Relaxed surfaces of BaNi2Cu2F12 (Pn-3)

Miller indices refer to the conventional cell with roughly a = 7.7 Å. A slab's termination, or an adsorbate's site, needn't be the most stable one. Unless it was free, the lattice is the bulk crystal's, which may come from another functional.

A (100) slab (4 Ba, 8 Cu, 48 F and 8 Ni atoms, net moment 1.8 μB), relaxed in r2SCAN+U with the first 34 atoms held:
68
Lattice="7.7646 0 0 0 7.7646 0 0 0 29.5264" pbc="T T F"
Ba 1.941 1.941 11.817
F 0.104 3.92 11.782
F 3.778 7.727 11.782
F 3.778 3.92 11.851
F 0.104 7.727 11.851
F 7.727 1.907 13.654
F 3.92 1.975 13.654
F 5.789 3.986 13.72
F 5.858 7.661 13.72
Cu 0 0 13.758
Ni 3.882 0 13.758
F 1.907 0.104 13.796
F 1.975 3.778 13.796
Ni 0 3.882 13.758
Cu 3.882 3.882 13.758
F 3.844 5.789 13.862
F 0.038 5.858 13.862
F 3.986 0.038 15.733
F 7.661 0.038 15.665
F 3.986 3.844 15.665
F 7.661 3.844 15.733
Ba 5.823 5.823 15.699
F 0.038 5.789 17.536
F 3.844 5.858 17.536
Ni 0 0 17.64
Cu 3.882 0 17.64
F 1.975 0.104 17.602
F 1.907 3.778 17.602
Cu 0 3.882 17.64
Ni 3.882 3.882 17.64
F 3.92 1.907 17.744
F 7.727 1.975 17.744
F 5.858 3.986 17.678
F 5.789 7.661 17.678
Ba 5.823 5.823 7.8
F 4.034 3.927 8.039
F 7.597 3.931 8.043
F 4.05 7.716 8.043
F 7.612 7.719 8.039
F 3.892 5.847 9.82
F 7.755 5.8 9.82
F 1.968 0.089 9.862
F 1.915 3.793 9.862
Ni 3.894 3.891 9.87
Cu 7.746 3.897 9.875
Cu 3.9 7.75 9.875
Ni 7.753 7.756 9.87
F 3.927 1.915 9.994
F 7.72 1.967 9.994
F 5.846 4.037 9.961
F 5.801 7.61 9.961
Ba 1.941 1.941 19.639
F 0.085 3.92 19.559
F 3.799 3.91 19.581
F 0.083 7.737 19.581
F 3.798 7.727 19.559
Cu 3.922 3.932 21.526
Ni 7.707 3.952 21.5
Ni 3.94 7.695 21.5
Cu 7.725 7.715 21.526
F 1.909 0.057 21.645
F 0.005 1.91 21.576
F 3.877 1.973 21.576
F 1.973 3.825 21.645
F 5.781 3.909 21.796
F 5.866 7.738 21.796
F 3.864 5.78 21.857
F 0.018 5.867 21.857

A (100) slab (4 Ba, 8 Cu, 48 F and 8 Ni atoms, net moment 4 μB), relaxed in r2SCAN+U:
68
Lattice="7.7646 0 0 0 7.7646 0 0 0 31.3292" pbc="T T F"
F 5.822 4.625 7.751
F 3.847 1.836 8.204
Cu 4.969 0.617 8.888
F 6.288 1.936 8.909
F 5.858 6.886 8.947
Ni 5.827 3.861 9.393
Ba 1.65 1.98 9.505
F 3.541 7.634 9.825
F 3.872 3.957 9.872
F 7.743 3.996 9.869
F 0.299 7.687 10.025
F 3.879 1.958 11.479
F 7.661 1.931 11.634
F 5.754 3.968 11.55
F 1.941 3.689 11.718
F 5.8 7.645 11.685
Ni 3.789 0.001 11.798
Cu 7.759 0.026 11.829
Cu 3.801 3.845 11.76
Ni 0.01 3.889 11.829
F 3.755 5.758 11.94
F 1.87 0.248 11.985
F 0.048 5.865 12.011
F 7.503 0.106 13.732
F 3.992 3.751 13.651
Ba 5.764 5.834 13.714
F 3.995 0.102 13.76
F 7.544 3.78 13.769
F 0.018 5.778 15.508
F 3.721 5.854 15.466
F 1.908 0.155 15.594
F 1.832 3.702 15.561
Ni 3.812 3.873 15.64
Cu 7.695 3.875 15.673
F 5.79 4.037 15.735
Cu 3.813 7.758 15.656
Ni 7.694 7.756 15.69
F 3.9 1.896 15.822
F 5.714 7.584 15.769
F 7.604 1.971 15.863
Ba 1.882 1.952 17.615
F 0.113 3.984 17.569
F 3.621 3.988 17.597
F 3.661 7.663 17.56
F 0.109 7.634 17.679
F 3.93 1.983 19.318
F 5.752 4.131 19.344
F 7.637 1.876 19.389
Ni 3.892 0.007 19.5
Cu 3.877 3.908 19.501
Ni 7.672 3.883 19.531
F 1.918 3.762 19.644
F 5.824 7.571 19.611
Cu 7.683 7.727 19.569
F 3.779 5.814 19.695
F 1.872 0.086 19.779
F 7.761 5.84 19.85
F 4.181 3.805 21.305
F 3.861 0.113 21.46
F 7.754 0.075 21.457
F 7.423 3.751 21.505
Ba 5.532 5.863 21.824
Ni 1.944 7.743 21.936
F 1.976 3.003 22.383
Cu 1.087 4.499 22.441
F 2.405 5.818 22.421
F 7.729 5.719 23.125
F 1.94 0.743 23.578

A (211) slab (8 Ba, 16 Cu, 96 F and 16 Ni atoms, net moment 6.3 μB), relaxed in r2SCAN+U with the first 50 atoms held:
136
Lattice="10.9808 0 0 0 13.4487 0 0 0 28.5076" pbc="T T F"
Cu 0 2.241 11.946
Cu 5.49 2.241 11.946
Ba 5.49 5.604 11.946
Ni 0 8.966 11.946
Ni 5.49 8.966 11.946
Ba 5.49 12.328 11.946
F 8.189 5.541 12.032
F 8.189 12.226 11.976
F 6.866 1.102 12.624
F 9.706 1.059 12.736
F 6.914 7.787 12.652
F 4.216 1.102 12.798
F 1.375 1.223 12.794
F 9.657 7.743 12.764
F 4.167 7.787 12.826
F 1.424 7.907 12.822
Ni 2.745 0 13.531
Ni 8.236 0 13.531
F 10.88 3.304 13.53
F 5.591 3.38 13.476
Cu 2.745 6.724 13.531
Cu 8.236 6.724 13.531
F 5.591 10.144 13.532
F 10.88 10.068 13.586
F 4.067 5.541 14.24
F 1.323 5.662 14.236
F 6.814 5.705 14.298
F 4.115 12.226 14.268
F 1.275 12.346 14.264
F 6.765 12.39 14.326
F 9.557 5.662 14.41
F 9.606 12.346 14.438
F 8.282 7.907 15.03
Ba 0 1.121 15.116
F 8.282 1.223 15.086
Ni 0 4.483 15.116
Ni 5.49 4.483 15.116
F 2.699 7.743 15.146
Ba 0 7.845 15.116
Cu 0 11.207 15.116
Cu 5.49 11.207 15.116
F 2.699 1.059 15.202
F 1.424 3.304 15.822
F 1.375 10.068 15.794
F 4.167 3.26 15.934
F 4.216 10.024 15.906
F 9.657 3.304 15.996
F 6.914 3.424 15.992
F 9.706 10.068 15.968
F 6.866 10.188 15.964
F 6.223 7.379 7.41
F 3.831 0.8 7.543
F 1.162 7.423 7.808
F 0.169 0.603 7.861
F 9.726 7.318 8.168
Ba 10.978 2.971 8.496
Ba 10.89 9.728 8.593
F 8.53 3.472 8.809
Cu 0.125 6.451 8.824
Cu 5.557 6.665 8.834
F 8.347 10.13 8.803
F 3.029 2.895 9.003
F 2.778 9.772 9.01
F 1.484 5.241 9.072
F 1.463 11.807 9.087
Ni 3.629 0.975 9.252
F 4.275 5.482 9.532
F 6.984 5.647 9.583
F 9.765 12.107 9.6
F 3.942 12.455 9.608
Ni 0.339 13.226 9.566
F 10.038 5.358 9.735
F 6.978 12.308 9.731
F 1.985 0.815 9.978
F 5.13 1.242 10.317
Ni 2.778 4.351 10.335
F 5.38 7.783 10.331
Cu 2.748 11.072 10.307
Cu 8.253 11.148 10.343
F 10.52 1.265 10.399
Ni 8.318 4.447 10.389
F 0.208 7.879 10.375
F 1.209 3.332 10.972
F 9.603 9.96 11.037
F 6.743 3.375 11.066
F 6.823 10.101 11.117
F 1.274 10.203 11.101
F 9.6 3.344 11.263
F 4.095 10.169 11.281
F 4.083 3.389 11.406
F 2.768 5.7 11.862
F 2.728 12.368 11.856
Cu 2.801 2.244 16.643
F 0.08 12.34 16.618
Cu 8.214 2.29 16.674
Ni 2.742 8.943 16.676
Ni 8.228 8.971 16.671
F 5.399 12.249 16.722
F 5.385 5.523 16.77
F 10.722 5.476 16.88
F 6.695 7.963 17.267
F 1.388 1.244 17.427
F 1.271 7.774 17.401
F 9.583 1.223 17.451
F 6.857 1.305 17.497
F 9.409 7.445 17.535
F 4.122 1.239 17.575
F 4.104 7.925 17.651
Ni 8.783 5.43 17.815
F 2.762 3.444 18.097
F 8.283 3.545 18.125
Ni 5.559 0.025 18.222
Cu 5.538 6.783 18.227
F 2.521 10.029 18.317
F 8.38 10.015 18.345
Cu 0.144 6.765 18.519
Ba 5.482 10.123 18.472
Ni 0.021 0.756 18.715
F 7.087 5.741 18.684
Ba 5.42 3.375 18.831
F 7.174 12.215 18.821
F 0.042 11.12 18.94
Cu 1.863 11.63 18.889
Cu 9.069 11.661 18.857
F 3.657 12.129 18.933
F 1.518 5.663 19.168
F 4.469 5.681 19.226
F 9.92 5.593 19.348
F 0.369 2.474 19.646
Ni 1.638 3.834 19.587
F 1.394 13.194 19.643
F 9.597 13.23 19.623
F 5.773 7.933 19.67
F 5.551 1.01 19.793
F 0.141 7.983 19.819
F 3.045 3.594 20.663

A (211) slab (8 Ba, 16 Cu, 96 F and 16 Ni atoms, net moment 6.4 μB), relaxed in r2SCAN+U with the first 50 atoms held:
136
Lattice="10.9808 0 0 0 13.4487 0 0 0 28.5076" pbc="T T F"
Cu 0 2.241 11.946
Cu 5.49 2.241 11.946
Ba 5.49 5.604 11.946
Ni 0 8.966 11.946
Ni 5.49 8.966 11.946
Ba 5.49 12.328 11.946
F 8.189 5.541 12.032
F 8.189 12.226 11.976
F 6.866 1.102 12.624
F 9.706 1.059 12.736
F 6.914 7.787 12.652
F 4.216 1.102 12.798
F 1.375 1.223 12.794
F 9.657 7.743 12.764
F 4.167 7.787 12.826
F 1.424 7.907 12.822
Ni 2.745 0 13.531
Ni 8.236 0 13.531
F 10.88 3.304 13.53
F 5.591 3.38 13.476
Cu 2.745 6.724 13.531
Cu 8.236 6.724 13.531
F 5.591 10.144 13.532
F 10.88 10.068 13.586
F 4.067 5.541 14.24
F 1.323 5.662 14.236
F 6.814 5.705 14.298
F 4.115 12.226 14.268
F 1.275 12.346 14.264
F 6.765 12.39 14.326
F 9.557 5.662 14.41
F 9.606 12.346 14.438
F 8.282 7.907 15.03
Ba 0 1.121 15.116
F 8.282 1.223 15.086
Ni 0 4.483 15.116
Ni 5.49 4.483 15.116
F 2.699 7.743 15.146
Ba 0 7.845 15.116
Cu 0 11.207 15.116
Cu 5.49 11.207 15.116
F 2.699 1.059 15.202
F 1.424 3.304 15.822
F 1.375 10.068 15.794
F 4.167 3.26 15.934
F 4.216 10.024 15.906
F 9.657 3.304 15.996
F 6.914 3.424 15.992
F 9.706 10.068 15.968
F 6.866 10.188 15.964
F 6.213 7.41 7.423
F 3.829 0.796 7.545
F 1.163 7.421 7.809
F 0.173 0.602 7.863
F 9.726 7.321 8.168
Ba 10.973 2.97 8.496
Ba 10.891 9.728 8.592
F 8.532 3.466 8.805
Cu 0.123 6.449 8.822
Cu 5.55 6.666 8.834
F 8.349 10.132 8.803
F 3.029 2.892 9.003
F 2.778 9.771 9.012
F 1.48 5.239 9.073
F 1.465 11.806 9.086
Ni 3.629 0.976 9.253
F 4.27 5.478 9.534
F 6.976 5.646 9.586
F 9.768 12.107 9.602
F 3.943 12.453 9.61
Ni 0.341 13.225 9.567
F 10.033 5.358 9.732
F 6.981 12.309 9.731
F 1.987 0.812 9.983
F 5.131 1.242 10.319
Ni 2.777 4.35 10.335
F 5.374 7.785 10.338
Cu 2.748 11.072 10.308
Cu 8.254 11.148 10.343
F 10.522 1.263 10.401
Ni 8.315 4.445 10.385
F 0.207 7.879 10.377
F 1.211 3.33 10.973
F 9.602 9.959 11.038
F 6.744 3.373 11.067
F 6.824 10.103 11.116
F 1.273 10.205 11.102
F 9.604 3.343 11.26
F 4.094 10.17 11.284
F 4.083 3.388 11.408
F 2.767 5.698 11.865
F 2.727 12.37 11.859
Cu 2.8 2.234 16.641
F 0.099 12.355 16.602
Cu 8.214 2.262 16.665
Ni 2.747 8.954 16.685
Ni 8.221 8.989 16.676
F 5.415 12.244 16.718
F 5.394 5.528 16.756
F 10.693 5.483 16.883
F 6.702 7.957 17.294
F 9.577 1.187 17.43
F 1.38 1.256 17.427
F 1.26 7.781 17.419
F 4.12 1.237 17.547
F 6.855 1.253 17.478
F 9.426 7.477 17.559
F 4.093 7.898 17.651
Ni 8.773 5.41 17.797
F 8.295 3.52 18.124
F 2.779 3.39 18.208
Cu 5.524 6.771 18.233
F 8.368 10.036 18.342
F 2.62 10.102 18.278
Ni 5.496 13.435 18.264
Cu 0.085 6.794 18.501
Ba 5.476 10.126 18.488
Ni 0.006 0.72 18.693
Ba 5.555 3.363 18.667
F 7.089 5.728 18.67
F 0.001 11.209 18.947
Cu 1.926 11.721 18.881
Cu 9.059 11.69 18.891
F 3.842 12.231 18.937
F 7.143 12.215 18.876
F 1.443 5.591 19.113
F 4.47 5.604 19.2
F 9.873 5.62 19.346
F 0.224 2.653 19.443
Ni 1.578 3.835 19.549
F 9.566 13.289 19.65
F 5.733 7.897 19.687
F 1.428 13.31 19.652
F 5.534 1.09 19.77
F 0.155 7.956 19.849
F 2.541 3.617 20.964

A (110) slab (4 Ba, 8 Cu, 48 F and 8 Ni atoms, net moment 0.1 μB), relaxed in r2SCAN+U with the first 26 atoms held:
68
Lattice="7.7646 0 0 0 10.9808 0 0 0 26.7322" pbc="T T F"
Ni 0 0 12.02
Cu 3.882 0 12.02
F 1.975 5.39 11.974
Ni 0 5.49 12.02
Cu 3.882 5.49 12.02
F 5.789 10.88 11.974
F 1.975 0.1 12.067
F 5.789 5.591 12.067
F 3.986 4.115 13.342
F 3.778 9.606 13.342
F 3.92 1.275 13.442
F 7.661 4.067 13.39
F 3.844 6.765 13.442
F 0.104 9.557 13.39
F 7.727 1.323 13.491
F 0.038 6.814 13.491
F 1.907 2.699 14.665
F 5.858 8.189 14.665
Ba 1.941 0 14.766
Cu 0 2.745 14.766
Ni 3.882 2.745 14.766
Ba 5.823 5.49 14.766
Cu 0 8.236 14.766
Ni 3.882 8.236 14.766
F 5.858 2.792 14.866
F 1.907 8.282 14.866
F 0.105 4.031 7.982
F 7.659 9.522 7.982
F 0.073 1.448 8.082
F 3.944 1.539 8.086
F 7.691 6.938 8.082
F 3.821 7.029 8.086
Ba 5.92 0.094 8.968
Ba 1.845 5.584 8.968
Cu 0.049 2.784 9.321
F 5.84 2.802 9.31
F 1.925 8.292 9.31
Cu 7.716 8.275 9.321
Ni 3.932 2.739 9.448
F 2.031 2.899 9.369
Ni 3.832 8.229 9.448
F 5.734 8.389 9.369
F 3.92 4.309 10.505
F 3.844 9.799 10.505
F 0.05 4.203 10.591
F 7.715 9.693 10.591
F 7.641 1.421 10.684
F 0.123 6.911 10.684
F 4.029 1.39 10.789
F 3.736 6.881 10.789
F 0.073 4.147 16.083
F 3.874 4.179 16.114
F 7.691 9.637 16.083
F 3.891 9.669 16.114
F 3.767 1.357 16.23
F 0.085 1.487 16.188
F 3.998 6.848 16.23
F 7.679 6.978 16.188
Ni 7.652 0.036 17.398
Ni 0.112 5.526 17.398
F 5.94 5.473 17.544
F 1.824 10.964 17.544
Cu 3.878 5.469 17.554
Cu 3.886 10.959 17.554
F 5.81 0.189 17.733
F 1.955 5.679 17.733
F 3.934 4.678 19.117
F 3.831 10.168 19.117

A (100) slab (8 Ba, 16 Cu, 96 F and 16 Ni atoms), relaxed in r2SCAN+U:
136
Lattice="7.7646 0 0 0 15.5292 0 0 0 31.3979" pbc="T T F"
Ba 5.823 9.706 7.793
F 4.044 7.79 8.005
F 7.603 7.821 8.01
F 4.044 11.591 8.01
F 7.602 11.622 8.005
F 3.857 1.908 9.542
F 0.025 1.974 9.542
F 5.774 0.09 9.696
F 5.872 3.792 9.696
F 1.981 0.006 9.823
F 1.901 3.877 9.823
F 1.954 7.646 9.824
Cu 3.9 7.749 9.833
Ni 7.75 7.765 9.845
F 3.915 9.658 9.811
F 7.732 9.753 9.811
Ni 3.897 11.646 9.845
Cu 7.747 11.663 9.833
F 1.928 11.766 9.824
Cu 3.923 0.088 9.945
Ni 7.705 0.088 9.94
Ni 3.942 3.794 9.94
Cu 7.724 3.794 9.945
F 7.75 5.691 9.91
F 3.897 5.762 9.897
F 5.812 7.861 9.919
F 5.835 11.551 9.919
F 7.75 13.649 9.897
F 3.897 13.72 9.91
F 3.824 0.108 11.85
F 0.058 3.775 11.85
Ba 1.952 5.786 11.762
F 0.094 7.732 11.785
F 3.783 7.712 11.754
F 0.099 11.7 11.754
F 3.789 11.679 11.785
Ba 1.93 13.626 11.762
F 0.065 0.101 11.891
F 3.817 3.781 11.891
F 7.743 5.839 13.636
F 3.904 13.573 13.636
F 3.9 5.769 13.66
F 1.901 7.657 13.73
Cu 0.001 7.753 13.71
Ni 3.877 7.754 13.712
F 5.859 7.838 13.694
F 5.788 11.573 13.694
Ni 0.005 11.657 13.712
Cu 3.881 11.659 13.71
F 1.981 11.754 13.73
F 7.747 13.643 13.66
Cu 0.002 0.009 13.803
Ni 3.881 0.002 13.808
F 5.855 0.1 13.787
F 5.792 3.782 13.787
Ni 0.001 3.88 13.808
Cu 3.88 3.873 13.803
F 1.97 3.967 13.792
F 0.023 9.665 13.786
F 3.859 9.747 13.786
F 1.912 15.445 13.792
F 0.032 1.915 13.924
F 3.851 1.967 13.924
F 7.68 7.728 15.631
Ba 5.823 9.706 15.629
F 3.967 11.684 15.631
F 3.961 3.911 15.705
F 3.961 7.736 15.693
F 7.685 11.676 15.693
F 7.685 15.5 15.705
Ba 5.823 1.941 15.769
F 7.68 3.919 15.767
F 3.967 15.492 15.767
F 0.032 9.732 17.474
F 3.851 9.68 17.474
F 3.859 1.9 17.612
F 0.023 1.982 17.612
F 1.97 7.68 17.606
Ni 0.001 7.767 17.59
Cu 3.88 7.774 17.595
F 5.792 7.865 17.611
F 5.855 11.546 17.611
Cu 0.002 11.638 17.595
Ni 3.881 11.644 17.59
F 1.912 11.731 17.606
F 5.788 0.074 17.704
F 5.859 3.808 17.704
Cu 0.001 3.894 17.688
Ni 3.877 3.893 17.686
F 1.901 3.99 17.668
F 3.9 5.878 17.738
F 7.747 13.533 17.738
F 1.981 15.422 17.668
Ni 0.005 15.519 17.686
Cu 3.881 15.517 17.688
F 7.743 5.808 17.762
F 3.904 13.603 17.762
F 0.058 7.872 19.548
F 3.817 7.866 19.507
F 0.065 11.546 19.507
F 3.824 11.539 19.548
F 0.094 3.915 19.613
F 3.783 3.935 19.644
Ba 1.952 5.861 19.636
Ba 1.93 13.55 19.636
F 0.099 15.476 19.644
F 3.789 15.497 19.613
F 5.835 0.096 21.479
F 5.812 3.786 21.479
F 3.897 5.885 21.501
F 7.75 5.956 21.488
Ni 3.942 7.853 21.457
Cu 7.724 7.853 21.453
Cu 3.923 11.559 21.453
Ni 7.705 11.559 21.457
F 3.897 13.456 21.488
F 7.75 13.527 21.501
Ni 3.897 0.001 21.553
F 7.732 1.894 21.587
F 3.915 1.989 21.587
Cu 3.9 3.898 21.565
Ni 7.75 3.882 21.553
F 1.954 4.001 21.574
F 1.901 7.77 21.575
F 1.981 11.641 21.575
F 1.928 15.411 21.574
Cu 7.747 15.513 21.565
F 5.872 7.855 21.702
F 5.774 11.557 21.702
F 0.025 9.673 21.856
F 3.857 9.739 21.856
F 7.602 0.025 23.393
F 4.044 0.056 23.387
F 7.603 3.826 23.387
F 4.044 3.857 23.393
Ba 5.823 1.941 23.605
